Relaxed surfaces of In4S2Se3 (C2/m)

Miller indices refer to the conventional cell with roughly a = 28.7 Å, b = 3.9 Å, c = 8.1 Å, beta = 95.0°. A slab's termination, or an adsorbate's site, needn't be the most stable one. Unless it was free, the lattice is the bulk crystal's, which may come from another functional.

A (31-1) slab (32 In, 16 S and 24 Se atoms), relaxed in r2SCAN+rVV10:
72
Lattice="8.9381 0 0 -4.0265 15.1515 0 0 0 28.0198" pbc="T T F"
In 1.614 8.517 7.084
In -2.846 14.504 7.356
Se 3.978 2.321 7.713
Se 5.193 11.329 7.83
S -1.165 8.146 7.966
S 3.355 14.961 7.973
Se 1.983 5.792 8.203
In 5.138 0.43 9.002
In 3.378 12.732 9.015
In -0.528 6.011 9.092
In 5.608 9.039 9.134
In 1.998 2.853 9.275
Se 0.737 12.888 9.527
Se -0.627 3.39 9.653
S 1.987 0.359 9.882
Se 2.899 9.178 9.854
S 5.476 6.489 9.995
In 0.019 9.93 10.301
In 2.994 6.582 10.549
S 5.743 0.827 11.452
S 6.265 9.731 11.546
Se 2.672 4.019 11.596
Se 0.006 6.772 11.562
Se 3.985 12.905 11.621
In -3.145 14.802 11.907
In 1.284 13.507 12.154
In -0.095 3.999 12.279
In 6.248 7.165 12.341
In 3.833 10.116 12.351
In 4.571 2.563 12.707
Se 1.316 10.791 13.09
S 0.036 1.556 13.236
Se 6.335 4.453 13.203
S 3.764 7.577 13.158
Se -1.233 13.577 13.236
In -1.584 10.745 13.942
In 1.077 7.761 14.078
S 3.483 1.799 14.784
Se 0.726 4.929 14.784
Se 2.096 14.053 14.817
Se -1.823 7.716 14.93
S 4.667 10.93 14.861
In 7.886 0.792 15.312
In 4.598 8.39 15.669
In 2.183 11.342 15.679
In -0.412 14.507 15.741
In 7.147 4.999 15.866
In 2.638 3.704 16.112
Se 4.446 5.601 16.399
Se -3.179 14.488 16.424
S 2.166 8.775 16.474
Se -0.513 11.734 16.458
S 6.714 2.528 16.567
In 5.437 11.925 17.471
In -0.526 8.577 17.719
S 2.955 12.018 18.025
S 1.532 2.996 18.138
Se 5.532 9.329 18.165
Se 0.12 15.117 18.367
Se -1.244 5.619 18.493
In 1.521 0.502 18.744
In 2.823 9.468 18.886
In 0.021 12.496 18.927
In 7.319 2.925 19.017
In 5.053 5.774 19.005
Se -2.49 12.715 19.816
S 5.076 3.546 20.047
S 0.658 10.361 20.054
Se 3.238 7.177 20.19
Se 8.479 1.034 20.307
In 2.339 4.002 20.663
In -2.121 9.989 20.936

A (201) slab (16 In, 8 S and 12 Se atoms), relaxed in r2SCAN+rVV10 with the first 14 atoms held:
36
Lattice="4.0181 0 0 2.009 17.2262 0 0 0 27.5889" pbc="T T F"
Se 4.018 5.269 11.797
S 2.009 1.786 11.935
Se 2.009 8.509 11.938
S 4.018 12.167 12.112
Se 2.009 15.549 12.144
In 2.009 10.946 12.829
In 4.018 2.796 13.746
In 2.009 6.281 13.843
In 2.009 15.357 14.76
Se 2.009 10.754 15.445
S 4.018 14.136 15.477
Se 4.018 0.568 15.65
S 4.018 7.291 15.654
Se 2.009 3.808 15.792
In 2.009 1.699 7.177
S 4.018 9.526 8.62
Se 2.009 6.175 8.695
S 4.018 2.751 8.981
Se 2.009 13.172 9.106
Se 4.018 16.64 9.093
In 2.009 10.606 9.657
In 4.018 7.344 10.002
In 2.009 3.994 10.35
In 4.018 0.624 10.537
In 4.018 14.322 10.549
In 4.018 11.981 17.04
In 2.009 8.453 17.052
In 4.018 5.083 17.239
In 2.009 1.733 17.587
In 2.009 15.698 17.932
Se 4.018 9.663 18.496
Se 2.009 13.131 18.483
S 2.009 6.326 18.608
Se 4.018 2.902 18.894
S 4.018 16.778 18.969
In 4.018 7.378 20.412

A (510) slab (32 In, 16 S and 24 Se atoms), relaxed in r2SCAN+rVV10 with the first 28 atoms held:
72
Lattice="7.9841 0 0 -1.4744 17.5552 0 0 0 27.5323" pbc="T T F"
S 0.189 3.504 12.027
Se 0.512 17.461 11.966
Se 6.446 7.121 12.101
Se 2.626 7.162 12.129
S 4.563 10.575 12.061
Se 2.41 14.153 12.108
Se 6.573 14.194 12.136
S 6.32 0.256 12.21
S 0.472 10.741 12.176
Se 4.523 3.855 12.271
In 0.544 8.431 13.015
In 0.497 12.873 13.664
In 2.258 2.478 13.761
In 6.434 2.463 13.75
In 2.778 16.538 13.772
In 6.586 16.553 13.782
In 4.538 6.143 13.868
In 4.491 10.585 14.518
S 0.189 1.205 15.322
Se 0.512 15.161 15.261
Se 6.446 4.822 15.396
Se 2.626 4.863 15.425
S 4.563 8.276 15.356
Se 2.41 11.854 15.403
Se 6.573 11.895 15.431
S 0.472 8.441 15.472
S 4.846 15.512 15.505
Se 4.523 1.556 15.567
In 4.316 10.938 7.082
In 0.273 3.566 7.229
In 0.478 7.941 7.288
S 0.799 13.14 8.663
Se -1.088 16.741 8.742
Se 6.46 9.567 8.762
Se 2.508 16.634 8.843
Se 2.523 9.425 8.872
S 4.875 13.084 8.864
S 0.375 5.707 9.046
Se 4.504 6.072 9.04
In 4.733 15.49 8.995
S 6.302 2.462 9.142
Se 2.364 2.602 9.203
In 0.53 10.981 9.704
In 0.532 15.035 10.202
In 2.437 5.047 10.335
In 4.383 1.227 10.363
In 6.416 4.79 10.445
In 4.611 8.455 10.394
In 0.236 1.38 10.464
In 4.473 12.842 11.248
In 0.563 6.174 16.285
In 6.274 0.081 17.069
In 0.424 10.561 17.139
In 6.604 14.227 17.087
In 2.127 0.234 17.169
In 2.598 13.97 17.197
In 4.503 3.981 17.33
In 4.505 8.036 17.828
Se 2.671 16.415 18.329
S -1.266 16.554 18.391
In 0.302 3.526 18.537
Se 0.531 12.944 18.493
S 4.66 13.309 18.487
Se 2.528 2.382 18.689
S 0.16 5.932 18.668
Se 2.512 9.591 18.66
Se 6.123 2.275 18.79
Se 6.559 9.449 18.77
S 4.236 5.876 18.869
In 4.558 11.075 20.244
In 4.762 15.45 20.303
In 0.719 8.078 20.451

A (20-1) slab (16 In, 8 S and 12 Se atoms), relaxed in r2SCAN+rVV10 with the first 14 atoms held:
36
Lattice="4.0181 0 0 2.009 15.8005 0 0 0 28.2559" pbc="T T F"
Se 2.009 5.967 11.632
In 4.018 12.082 11.988
S 4.018 2.395 12.223
In 2.009 8.593 12.805
In 2.009 3.654 12.871
Se 4.018 14.883 12.851
S 2.009 11.093 13.811
S 4.018 7.997 14.445
Se 2.009 4.207 15.405
In 4.018 15.436 15.385
In 4.018 10.496 15.451
S 4.018 0.894 16.033
In 2.009 7.008 16.268
Se 4.018 13.123 16.624
S 4.018 10.775 7.528
In 4.018 13.435 7.93
Se 2.009 7.31 8.069
S 4.018 4.256 8.582
In 2.009 9.853 8.724
Se 2.009 0.662 9.453
In 2.009 3.259 9.648
In 4.018 6.644 9.697
Se 2.009 13.026 10.189
Se 4.018 9.279 10.915
In 2.009 15.637 11.101
In 4.018 3.453 17.155
Se 2.009 9.811 17.34
Se 4.018 6.064 18.067
In 2.009 0.031 18.608
In 2.009 12.446 18.559
Se 2.009 2.627 18.803
In 4.018 9.237 19.532
S 2.009 14.834 19.674
Se 4.018 11.78 20.187
In 2.009 5.655 20.326
S 2.009 8.315 20.728

A (31-2) slab (32 In, 16 S and 24 Se atoms), relaxed in r2SCAN+rVV10 with the first 26 atoms held:
72
Lattice="11.3281 0 0 -5.3148 14.749 0 0 0 25.0406" pbc="T T F"
Se 1.312 3.698 10.442
In 9.867 3.556 10.534
Se 7.097 3.773 10.55
S 9.85 1.013 11.082
S 4.255 0.831 11.194
Se 1.693 12.821 11.726
In -1.077 13.038 11.742
Se -3.85 12.895 11.834
In 2.779 2.508 12.22
S 4.335 9.842 12.193
In 7.218 10 12.21
In 1.684 10.011 12.342
Se -1.088 10.312 12.337
Se 7.027 6.896 12.704
In 4.256 7.197 12.699
In -1.279 7.208 12.83
S 1.604 7.366 12.848
In 3.16 14.7 12.821
Se -1.538 4.313 13.207
In 7.017 4.171 13.299
Se 4.247 4.388 13.315
S 6.999 1.628 13.846
S 1.405 1.446 13.959
Se -1.157 13.435 14.49
In -3.927 13.652 14.506
Se 4.627 13.51 14.598
In -1.122 14.432 6.799
Se 1.122 6.261 7.142
In 4.436 5.777 7.163
S 7.562 6.035 7.406
Se 3.918 2.874 7.524
In -1.334 5.514 7.578
Se 10.177 2.897 7.837
S 6.941 0.495 7.984
In 1.422 2.347 8.226
S -3.896 14.662 8.178
Se 4.289 12.152 8.731
Se -0.727 12.465 9.024
In 1.849 13.084 9.132
In -1.305 9.654 9.268
In 5.562 1.94 9.392
S 6.886 9.257 9.482
Se 1.7 9.425 9.618
In 1.568 6.694 9.704
In 4.396 9.515 9.711
In 7.194 6.7 9.812
In 5.894 13.959 9.943
S 4.225 6.739 10.033
Se -1.318 6.337 10.11
Se 7.257 10.871 14.93
S 1.714 10.469 15.008
In 0.046 3.249 15.098
In -1.254 10.509 15.229
In 1.544 7.693 15.33
In 4.372 10.514 15.337
Se 4.24 7.784 15.423
In 5.692 0.519 15.649
S -0.946 7.952 15.559
In 7.244 7.554 15.772
In 4.091 4.124 15.909
Se 6.667 4.743 16.016
Se 1.65 5.056 16.31
In 9.833 0.112 16.814
S 9.836 2.546 16.863
S 4.313 1.965 17.056
Se -4.237 14.311 17.204
In -4.054 11.694 17.462
Se 2.022 14.335 17.517
S -1.622 11.174 17.635
Se 4.818 10.947 17.898
In 1.504 11.431 17.878
In 7.061 2.776 18.242

A (311) slab (32 In, 16 S and 24 Se atoms), relaxed in r2SCAN+rVV10 with the first 30 atoms held:
72
Lattice="8.9381 0 0 1.3924 15.6154 0 0 0 26.8582" pbc="T T F"
S 4.844 9.81 10.966
In 5.536 3.393 11.088
Se 7.478 12.713 11.183
In 9.338 10.923 11.446
In 8.476 6.519 11.566
S 0.227 0.188 11.722
S 2.785 2.92 11.827
In 4.866 12.204 11.983
In 4.005 7.799 12.103
Se 5.865 6.01 12.366
In 7.807 15.33 12.461
S 8.498 8.912 12.583
In 0.328 2.65 12.812
Se 2.259 12.034 12.928
Se 4.88 14.774 13.07
Se 6.656 2.559 13.788
Se 9.278 5.299 13.93
In 2.27 14.683 14.047
S 3.038 8.421 14.275
In 3.73 2.003 14.397
Se 5.672 11.323 14.492
In 7.531 9.533 14.756
In 6.67 5.129 14.875
S 8.751 14.413 15.031
S 0.979 1.53 15.136
In 3.06 10.814 15.292
In 2.199 6.41 15.412
Se 4.058 4.62 15.675
In 6.001 13.94 15.771
S 6.692 7.522 15.892
Se 4.416 8.08 6.959
Se 1.306 4.924 7.265
In 4.503 1.868 7.382
S 6.248 11.122 7.358
In 7.26 5.504 7.453
Se 9.28 14.288 7.624
In 7.974 1.667 8.201
In 3.091 6.456 8.251
S 1.873 1.306 8.518
In 7.897 12.287 8.555
In 5.903 9.141 8.767
S 4.531 4.281 8.922
In 2.142 13.131 8.925
S 1.118 10.863 9.09
Se 7.991 7.666 9.18
In 1.982 3.653 9.454
Se 4.471 13.553 9.61
Se 5.416 0.922 10.096
Se 8.282 3.886 10.586
In 2.715 0.444 10.74
Se 2.202 6.583 10.742
In 7.429 1.274 16.118
Se 9.334 10.75 16.116
Se 3.254 13.447 16.272
Se 4.728 0.795 16.762
Se 7.065 3.78 17.248
In 9.555 13.68 17.405
Se 3.546 9.667 17.678
S 1.48 6.47 17.768
In 0.456 4.202 17.933
S 7.005 13.052 17.936
In 5.634 8.192 18.091
S 8.271 0.412 18.34
In 3.64 5.046 18.303
In 8.445 10.876 18.607
In 2.17 0.05 18.658
Se 2.256 3.045 19.234
In 4.276 11.829 19.405
S 5.289 6.211 19.5
In 7.033 15.465 19.476
Se 1.292 12.409 19.593
Se 7.121 9.253 19.899

A (112) slab (32 In, 16 S and 24 Se atoms), relaxed in r2SCAN+rVV10 with the first 26 atoms held:
72
Lattice="11.3281 0 0 0.386 14.6062 0 0 0 25.1744" pbc="T T F"
Se 4.543 10.552 10.657
Se 10.328 10.58 10.785
In 1.773 10.747 10.753
S 1.791 13.307 11.209
S 7.385 13.518 11.174
In 7.017 1.473 11.63
Se 9.79 1.639 11.598
Se 4.247 1.668 11.726
Se 7.027 4.221 12.111
In 4.256 4.501 12.22
In 10.049 4.462 12.346
S 1.604 4.601 12.422
In 6.011 11.877 12.381
S 4.335 7.141 12.753
In 7.218 7.28 12.829
In 11.643 14.471 12.793
In 1.684 7.241 12.954
Se 10.24 7.521 13.064
Se 1.693 10.074 13.448
In 10.251 10.269 13.545
Se 7.478 10.103 13.576
S 10.268 12.83 14
S 4.535 13.041 13.965
In 4.166 0.995 14.421
Se 6.94 1.162 14.39
Se 1.396 1.19 14.518
In 6.871 0.148 6.811
In 1.778 8.661 7.105
Se 4.783 8.113 7.414
S 9.649 8.65 7.456
Se 7.011 11.464 7.622
In 7.236 8.843 7.825
S 9.908 13.804 7.945
Se 2.003 11.338 8.083
S 4.725 14.327 8.328
In 4.507 11.894 8.407
Se 1.082 2.093 8.559
Se 7.477 2.316 8.846
In 9.966 1.354 9.023
In 1.513 4.806 9.525
Se 9.916 5.249 9.455
In 8.754 12.309 9.481
In 7.221 4.986 9.598
S 4.572 5.03 9.655
In 10.032 7.902 9.789
In 2.629 0.45 9.9
In 4.496 7.606 10.01
S 7.237 7.714 10.109
Se 1.631 8.007 10.233
Se 4.309 3.735 14.941
S 10.031 4.028 15.065
In 1.443 4.136 15.165
In 3.311 11.292 15.275
In 7.236 3.84 15.385
S 1.368 6.712 15.519
In 10.046 6.756 15.576
In 4.427 6.936 15.649
Se 7.352 6.493 15.719
In 8.9 14.039 15.694
In 7.302 10.388 16.152
Se 9.791 9.427 16.328
Se 4.858 9.649 16.615
S 1.6 12.022 16.847
In 1.819 14.455 16.767
Se 3.937 0.404 17.091
S 7.746 12.545 17.229
In 10.031 2.899 17.35
Se 10.257 0.278 17.552
S 7.619 3.092 17.718
Se 1.156 3.629 17.76
In 4.162 3.081 18.07
In 10.396 11.594 18.363

A (11-2) slab (32 In, 16 S and 24 Se atoms), relaxed in r2SCAN+rVV10 with the first 34 atoms held:
72
Lattice="11.3281 0 0 -2.4644 14.4019 0 0 0 25.5649" pbc="T T F"
Se 1.312 2.967 11.217
Se 9.878 5.599 11.219
S 9.85 0.209 11.329
In 9.867 2.81 11.28
Se 7.097 3.02 11.337
In 7.106 5.895 11.272
S 7.186 8.588 11.283
In -1.259 8.74 11.331
S 4.255 0.009 11.405
In 1.572 5.881 11.403
Se 4.543 11.601 11.397
S 4.455 6.032 11.451
In 4.535 8.725 11.462
Se 1.763 9.021 11.515
Se -1 11.653 11.517
In 1.773 11.811 11.454
In 2.779 1.458 12.733
In 6.011 13.235 12.832
Se 9.79 3.04 14.048
In 7.017 2.882 14.111
Se 7.027 5.672 14.05
In 4.256 5.968 14.103
S 4.335 8.661 14.114
S 1.405 0.082 14.236
S 6.999 0.282 14.16
Se 4.247 3.092 14.168
In 10.049 5.953 14.234
In 7.218 8.812 14.162
Se 1.693 11.673 14.228
S 1.604 6.105 14.282
In 1.684 8.798 14.293
Se -1.088 9.094 14.346
Se 7.478 11.726 14.348
In -1.077 11.883 14.285
In 1.454 14.097 7.08
S 9.586 8.044 8.041
S 7.054 0.316 8.245
Se 1.596 5.445 8.25
S 1.367 0.123 8.317
Se 4.132 2.96 8.269
In 1.529 8.886 8.312
Se 10.046 3.073 8.404
Se 7.22 11.431 8.426
In 1.413 2.66 8.623
In 10.159 5.684 8.57
Se 4.497 8.44 8.602
S 6.893 5.729 8.724
In 7.188 8.367 8.729
Se 2.208 11.724 8.683
In 4.315 5.655 8.845
In 4.806 12.385 8.902
In 8.792 13.157 9.81
In 5.613 1.432 9.853
In 3.177 13.261 15.712
In -0.002 1.536 15.755
In 3.984 2.308 16.663
In 4.475 9.038 16.72
In 1.602 6.326 16.836
S 1.897 8.964 16.84
Se 6.582 2.969 16.882
In 7.377 12.033 16.942
Se 4.293 6.253 16.963
In -1.369 9.009 16.995
Se 1.57 3.262 17.138
S 9.888 0.168 17.248
Se -1.256 11.62 17.161
In 7.261 5.807 17.253
Se 7.194 9.248 17.315
Se 4.658 11.732 17.296
S 1.736 14.377 17.32
S -0.796 6.649 17.524
In 7.336 0.596 18.485

A (11-3) slab (40 In, 20 S and 30 Se atoms), relaxed in r2SCAN+rVV10 with the first 35 atoms held:
90
Lattice="14.4585 0 0 -2.4891 14.3977 0 0 0 25.1817" pbc="T T F"
S 3.49 5.875 10.535
In 3.553 8.566 10.651
Se 3.56 11.442 10.686
Se 6.119 2.864 10.84
In 6.126 5.74 10.874
S 6.188 8.43 10.991
S 8.834 0.051 11.277
In 1.619 1.262 11.31
In 8.847 2.651 11.32
Se 8.856 5.441 11.356
In 9.005 8.576 11.607
Se 11.578 2.806 11.806
Se 9.209 11.481 11.939
In 11.782 5.711 12.137
Se 11.931 8.846 12.389
In 11.94 11.636 12.425
In 4.709 13.024 12.435
S 11.953 14.236 12.467
S 0.14 5.856 12.753
In 0.203 8.547 12.87
Se 0.21 11.423 12.905
Se 2.769 2.845 13.059
In 2.776 5.721 13.093
S 2.838 8.412 13.21
S 5.484 0.032 13.496
In 12.728 1.244 13.529
In 5.497 2.633 13.538
Se 5.506 5.422 13.574
In 5.655 8.557 13.826
Se 8.229 2.787 14.025
Se 5.859 11.462 14.157
In 8.432 5.693 14.356
Se 8.581 8.828 14.608
In 8.59 11.617 14.644
In 1.359 13.006 14.653
In 1.211 8.817 7.219
Se 3.505 3.249 7.414
Se 1.742 11.606 7.519
Se 4.139 8.185 7.721
S 6.799 0.368 7.843
In 4.297 5.559 8.043
In -1.881 13.952 7.973
S 9.295 8.131 8.194
Se 6.632 11.346 8.216
In 12.244 8.948 8.303
In 4.141 12.394 8.298
S 6.762 5.759 8.417
Se 9.844 3.079 8.539
In 6.79 8.484 8.501
In 4.912 1.538 8.834
S 9.626 14.092 8.771
In 9.758 5.739 8.884
In 0.679 5.472 9.024
Se 0.28 2.542 9.343
In 12.158 2.065 9.354
Se 12.294 6.285 9.577
Se -1.864 11.586 9.784
S 0.711 14.375 9.916
In 7.904 12.882 10.026
In 0.796 11.592 10.07
Se 0.909 8.815 10.175
S 11.291 5.823 14.694
S 8.849 14.283 15.038
Se -0.46 2.849 15.11
In 11.385 8.516 15.109
Se 11.335 11.538 15.116
In -0.442 5.809 15.366
S -0.491 8.378 15.433
In 2.347 2.584 15.632
S 2.134 0.035 15.931
In 9.255 1.167 15.869
Se 2.164 5.298 15.859
Se 4.933 2.569 16.21
In 2.438 8.774 16.269
In 11.665 13.83 16.31
Se 2.558 11.677 16.541
In 5.173 5.525 16.803
In 5.461 11.615 16.767
S 8.039 5.952 16.987
In 10.561 5.683 17.243
In 8.089 8.704 17.175
Se 5.381 8.969 17.241
S 5.331 14.104 17.209
Se 8.15 11.452 17.293
In 12.739 2.656 17.427
Se 10.186 2.909 17.608
S 10.643 8.259 17.584
Se 13.122 5.231 17.928
In 5.166 0.062 17.997
S 13.639 0.585 18.353

A (31-3) slab (40 In, 20 S and 30 Se atoms), relaxed in r2SCAN+rVV10 with the first 36 atoms held:
90
Lattice="14.4585 0 0 -5.839 14.5494 0 0 0 25.2562" pbc="T T F"
In 4.438 2.59 10.571
Se 7.522 8.876 10.684
In 11.669 1.217 10.774
Se -4.199 11.502 10.8
S 4.425 0.014 10.926
In 7.373 5.74 10.913
Se 7.17 2.818 11.028
In 10.253 8.654 11.205
S 10.19 5.977 11.499
S -1.57 8.572 11.561
In -1.633 5.895 11.856
Se 1.45 11.732 12.032
In 1.247 8.81 12.148
S 4.195 14.535 12.135
Se 12.819 3.048 12.261
In -3.05 13.333 12.287
Se 1.097 5.673 12.377
In 4.181 11.959 12.489
In 1.089 2.911 12.767
Se 4.173 9.196 12.879
In 8.319 1.537 12.969
Se 6.91 11.822 12.996
S 1.075 0.334 13.122
In 4.023 6.06 13.108
Se 3.82 3.138 13.224
In 6.903 8.974 13.4
S 6.84 6.297 13.695
S 9.538 8.892 13.757
In 9.476 6.215 14.052
Se -1.9 12.052 14.228
S 6.684 0.306 14.33
In -2.103 9.13 14.344
Se 9.469 3.368 14.456
In 8.059 13.653 14.483
Se -2.253 5.993 14.573
In 0.831 12.279 14.685
S 5.209 7.789 7.229
S -3.571 13.635 7.435
Se 8.317 6.02 7.496
Se 8.164 10.953 7.572
In 4.592 13.479 7.646
Se 5.646 2.775 7.75
In 5.812 5.415 7.899
In 7.541 8.468 7.874
Se -0.814 11.11 8.348
In -3.505 11.285 8.268
Se 10.947 8.562 8.411
S 1.863 13.917 8.448
Se 10.473 2.19 8.609
In 7.887 1.774 8.743
In 10.839 5.231 8.708
In -0.943 8.47 9.075
In 1.158 0.244 9.173
S 1.596 8.363 9.229
S -0.874 5.714 9.252
S 7.426 14.171 9.648
In 4.326 8.605 9.724
In 1.581 5.906 9.793
Se 4.763 11.544 9.852
Se 1.74 2.585 10.022
In 0.226 12.882 9.965
Se 4.213 5.376 10.082
In 7.411 11.584 10.138
In 12.317 3.286 15.118
Se 1.056 9.493 15.174
Se 3.53 12.284 15.234
In 5.044 1.988 15.291
Se 0.507 3.326 15.404
In 0.944 6.265 15.532
In 3.689 8.963 15.464
S 12.302 0.699 15.608
S 3.674 6.506 16.027
S 6.144 9.155 16.004
In 9.95 0.076 16.083
In 6.212 6.399 16.181
In 8.889 9.639 16.549
In -2.617 13.095 16.513
Se 9.255 12.68 16.648
S 3.407 0.953 16.808
Se 8.781 6.307 16.845
Se 6.084 3.76 16.908
In 8.774 3.585 16.988
In -2.271 6.402 17.382
In -0.543 9.454 17.357
Se -0.376 12.094 17.506
In 0.678 1.391 17.61
Se 11.564 3.917 17.684
S 8.841 1.234 17.821
Se -3.047 8.849 17.76
S 0.061 7.08 18.028
